Relaxed point defects in ZnAl2S4 (I-4)

Each is one defect in a periodic cell, named by the atoms that it adds and removes. Nearby atoms may have rearranged, and its site needn't be the most stable one. Unless it was free, the lattice is the bulk crystal's, which may come from another functional.

Al in place of one Zn atom (Al17S32Zn7, charge +1), relaxed in r2SCAN:
56
Lattice="-10.62 0 0 0 -10.62 0 -5.31 -5.31 10.3569" pbc="T T T"
Al -2.673 -7.953 0.033
Zn -5.311 -5.307 0.001
Al -7.952 -2.67 0.034
Al -0.001 -0.001 0.002
S -9.311 -9.281 1.295
S -3.945 -9.269 1.345
S -6.685 -6.683 1.336
S -1.362 -6.669 1.337
S -9.253 -3.955 1.347
S -3.934 -3.935 1.338
S -6.675 -1.351 1.338
S -1.314 -1.339 1.295
Al -10.658 -7.959 2.622
Al -5.317 -7.973 2.593
Al -10.585 -2.661 2.617
Al -5.307 -2.647 2.592
S -9.32 -11.895 3.845
S -4.012 -11.899 3.831
S -6.612 -9.338 3.837
S -9.333 -6.618 3.845
S -4.022 -6.597 3.826
S -11.91 -4.004 3.84
S -6.602 -4.024 3.823
S -11.928 -9.337 3.854
Zn -2.658 -13.254 5.174
Al -10.622 -10.619 5.197
Al -5.311 -10.621 5.18
Zn -7.964 -7.985 5.185
Zn -2.678 -7.959 5.177
Al -10.62 -5.308 5.18
Al -5.312 -5.31 5.164
Zn -7.945 -2.651 5.161
S -11.91 -11.915 6.529
S -6.593 -11.923 6.521
S -9.336 -9.325 6.531
S -4.03 -9.319 6.523
S -11.922 -6.6 6.519
S -6.588 -6.614 6.512
S -9.311 -4.016 6.51
S -4.034 -4.003 6.506
Al -13.271 -5.274 7.732
Al -7.971 -5.342 7.736
Al -13.283 -10.616 7.761
Al -7.961 -10.625 7.759
S -11.982 -14.566 9.013
S -14.577 -11.983 9.016
S -9.247 -11.99 9.023
S -6.666 -9.256 9.013
S -11.997 -9.246 9.021
S -9.263 -6.671 9.013
S -6.648 -14.618 9.065
S -14.591 -6.618 9.063
Al -13.262 -13.26 10.326
Al -7.98 -7.98 10.324
Zn -10.62 -15.927 10.354
Zn -5.308 -10.616 10.352

One Zn vacancy (Al32S64Zn15, charge -2), relaxed in r2SCAN:
111
Lattice="0 -10.62 -10.3569 -10.62 0 -10.3569 10.62 0 -10.3569" pbc="T T T"
S -1.268 -9.302 -27.244
Zn -2.633 -7.974 -25.914
S -4.007 -9.335 -24.567
S 1.29 -9.335 -24.57
S -1.296 -6.597 -24.559
Al 2.653 -10.615 -23.312
Al -2.649 -5.307 -23.293
S -6.678 -9.245 -22.053
S -1.369 -9.258 -22.049
S 3.946 -9.267 -22.048
S -3.943 -6.675 -22.048
S 1.367 -6.672 -22.045
S -1.386 -3.946 -22.038
Zn -5.348 -10.611 -20.721
Al -8.002 -8.017 -20.656
Al -2.655 -7.961 -20.706
Al 2.659 -7.966 -20.718
Zn -5.31 -5.31 -20.703
Zn 0.009 -5.273 -20.715
Al -2.617 -2.603 -20.656
S -9.241 -9.274 -19.381
S -3.95 -9.254 -19.382
S 1.359 -9.252 -19.379
S 6.674 -9.237 -19.39
S -6.661 -6.67 -19.385
S -1.352 -6.674 -19.38
S 3.948 -6.677 -19.381
S -3.959 -3.95 -19.386
S 1.37 -3.942 -19.377
S -1.378 -1.347 -19.38
Al -10.558 -7.996 -18.206
Al -0.062 -2.625 -18.207
Al -5.315 -7.956 -18.13
Al -0.006 -7.968 -18.114
Al 5.315 -7.972 -18.136
Al -5.305 -2.664 -18.13
S -6.598 -9.324 -16.875
S -1.285 -9.332 -16.855
S 4.024 -9.326 -16.87
S -9.344 -6.592 -16.872
S -4.02 -6.607 -16.861
S 1.285 -6.612 -16.86
S 6.597 -6.605 -16.871
S -6.6 -4.012 -16.86
S -1.276 -4.028 -16.872
S 4.023 -4.016 -16.871
S -4.022 -1.296 -16.875
S 1.268 -1.318 -16.887
Zn -7.977 -7.956 -15.562
Zn -2.642 -2.664 -15.562
Zn 2.634 -2.647 -15.557
Al 0 0 -15.571
Al -5.306 -10.609 -15.536
Zn -2.663 -7.978 -15.511
Zn 2.648 -7.987 -15.52
Al -10.609 -5.31 -15.529
Al -5.31 -5.31 -15.531
Al -0.01 -5.31 -15.529
Al 5.31 -5.31 -15.536
Zn -7.957 -2.642 -15.511
Al -5.314 -0.011 -15.536
S -4.022 -9.344 -14.194
S 1.318 -9.348 -14.184
S -6.609 -6.601 -14.205
S -1.296 -6.601 -14.19
S 4.015 -6.595 -14.201
S -9.324 -4.018 -14.19
S -4.011 -4.019 -14.205
S 1.296 -4.023 -14.202
S 6.605 -4.025 -14.2
S -6.598 -1.276 -14.194
S -1.29 -1.285 -14.213
S 4.008 -1.285 -14.211
Al -2.652 -0.006 -12.955
Al -2.621 -10.562 -12.862
Al -7.956 -5.304 -12.937
Al -2.663 -5.316 -12.937
Al 2.65 -5.313 -12.936
Al -7.999 -0.058 -12.862
S -1.339 -9.252 -11.685
S -3.945 -6.666 -11.682
S 1.387 -6.674 -11.681
S -6.675 -3.954 -11.682
S -1.366 -3.948 -11.688
S 3.944 -3.945 -11.692
S -9.281 -1.368 -11.684
S -3.946 -1.354 -11.691
S 1.37 -1.362 -11.692
S 6.679 -1.375 -11.696
Al -2.597 -8.008 -10.412
Zn -5.31 -5.31 -10.375
Zn -0.009 -5.348 -10.357
Al -2.659 -2.655 -10.361
Al -8.023 -2.612 -10.411
Zn 0 0 -10.362
Zn 5.348 -0.01 -10.364
Al 2.655 -2.66 -10.349
S -1.37 -6.679 -9.019
S -3.948 -3.943 -9.024
S 1.352 -3.946 -9.023
S -6.673 -1.382 -9.033
S -1.358 -1.368 -9.022
S 3.951 -1.366 -9.026
Al 0.007 -2.652 -7.757
Al -5.315 -2.648 -7.779
S -1.285 -4.009 -6.504
S -4.024 -1.295 -6.513
S 1.285 -1.288 -6.498
Zn -2.648 -2.634 -5.163
Al 0 0 -5.137
S -1.318 -1.273 -3.828
